Relaxed surfaces of SeS2Zn3 (Imm2)

Miller indices refer to the conventional cell with roughly a = 3.9 Å, b = 11.6 Å, c = 5.5 Å. A slab's termination, or an adsorbate's site, needn't be the most stable one. Unless it was free, the lattice is the bulk crystal's, which may come from another functional.

A (010) slab (6 S, 3 Se and 9 Zn atoms), relaxed in r2SCAN with the first 6 atoms held:
18
Lattice="3.8751 0 0 0 5.4783 0 0 0 29.4313" pbc="T T F"
Zn 0 1.415 12.837
S 1.938 2.737 12.785
Zn 1.938 4.154 14.641
S 0 5.476 14.693
Zn 0 1.28 16.646
Se 1.938 2.749 16.646
S 0 0.067 6.872
Zn 1.938 4.523 7.45
Zn 0 1.417 8.744
S 1.938 2.741 8.883
Se 0 0.031 10.815
Zn 1.938 4.03 10.853
S 0 0.024 18.627
Zn 1.938 4.17 18.619
S 1.938 2.741 20.478
Zn 0 1.399 20.567
Zn 1.938 4.439 21.985
Se 0 0.134 22.654

A (100) slab (12 S, 6 Se and 18 Zn atoms), relaxed in r2SCAN:
36
Lattice="5.4783 0 0 0 11.6297 0 0 0 23.6276" pbc="T T F"
Se 0.001 0 6.714
S 5.469 3.858 6.889
S 5.469 7.772 6.889
Zn 1.106 1.976 7.444
Zn 0.986 5.815 7.391
Zn 1.106 9.654 7.444
Zn 4.135 0 8.746
Zn 4.226 3.811 8.836
Zn 4.226 7.819 8.836
S 2.824 1.938 8.945
Se 2.822 5.815 8.92
S 2.824 9.692 8.945
Se 0.065 0 10.788
S 0.068 3.859 10.817
S 0.068 7.771 10.817
Zn 1.491 1.996 10.895
Zn 1.357 5.815 10.89
Zn 1.491 9.634 10.895
Zn 4.097 0 12.737
Zn 4.23 3.819 12.732
Zn 4.23 7.81 12.732
S 2.807 1.956 12.81
Se 2.805 5.815 12.84
S 2.807 9.674 12.81
Se 0.083 0 14.708
S 0.084 3.877 14.682
S 0.084 7.753 14.682
Zn 1.487 2.004 14.792
Zn 1.487 9.625 14.792
Zn 1.396 5.815 14.882
Zn 3.725 0 16.237
Zn 3.845 3.839 16.184
Zn 3.845 7.79 16.184
S 2.73 1.957 16.739
S 2.73 9.673 16.739
Se 2.74 5.815 16.914

A (010) slab (6 S, 3 Se and 9 Zn atoms), relaxed in r2SCAN:
18
Lattice="3.8751 0 0 0 5.4783 0 0 0 29.5814" pbc="T T F"
S 1.938 2.771 6.908
Zn 0 1.729 7.417
Zn 1.938 3.955 8.893
Se 0 5.422 9.003
S 1.938 2.699 10.908
Zn 0 1.372 11.008
Zn 1.938 4.102 12.774
S 0 5.425 12.845
Zn 0 1.236 14.791
Se 1.938 2.704 14.791
S 0 5.425 16.736
Zn 1.938 4.102 16.808
Zn 0 1.372 18.573
S 1.938 2.699 18.673
Se 0 5.422 20.579
Zn 1.938 3.955 20.688
Zn 0 1.729 22.164
S 1.938 2.771 22.674

A (132) slab (12 S, 6 Se and 18 Zn atoms), relaxed in r2SCAN with the first 12 atoms held:
36
Lattice="6.7134 0 0 -0.0015 9.4908 0 0 0 23.7556" pbc="T T F"
Zn 5.631 5.588 10.845
S 3.346 0.002 10.899
Zn 3.28 2.347 10.906
Se 5.591 3.159 10.915
S 1.133 6.329 10.914
Zn 1.159 8.675 10.973
S 2.227 3.166 12.836
Zn 2.162 5.511 12.843
Zn 4.513 8.752 12.782
S 0.016 0.002 12.851
Zn 0.042 2.348 12.911
Se 4.473 6.323 12.852
Se 1.217 6.206 6.822
S 5.597 3.154 6.943
S 3.431 0.003 6.951
Zn 1.473 8.482 7.414
Zn 3.65 2.176 7.531
Zn 5.824 5.331 7.491
Zn 0.002 2.435 8.833
Zn 2.23 5.539 8.949
Zn 4.382 8.708 8.904
S 2.216 3.185 8.997
S 4.438 6.358 8.982
Se 6.701 9.488 8.979
Se 3.328 0.035 14.771
Zn 3.338 2.48 14.827
S 5.59 3.167 14.778
S 1.087 6.335 14.758
Zn 1.027 8.685 14.832
Zn 5.611 5.511 14.915
Zn 0.25 2.122 16.271
Zn 2.536 5.409 16.253
Zn 4.81 8.446 16.295
S 4.541 6.274 16.82
S 0.058 9.425 16.798
Se 2.294 3.149 16.929
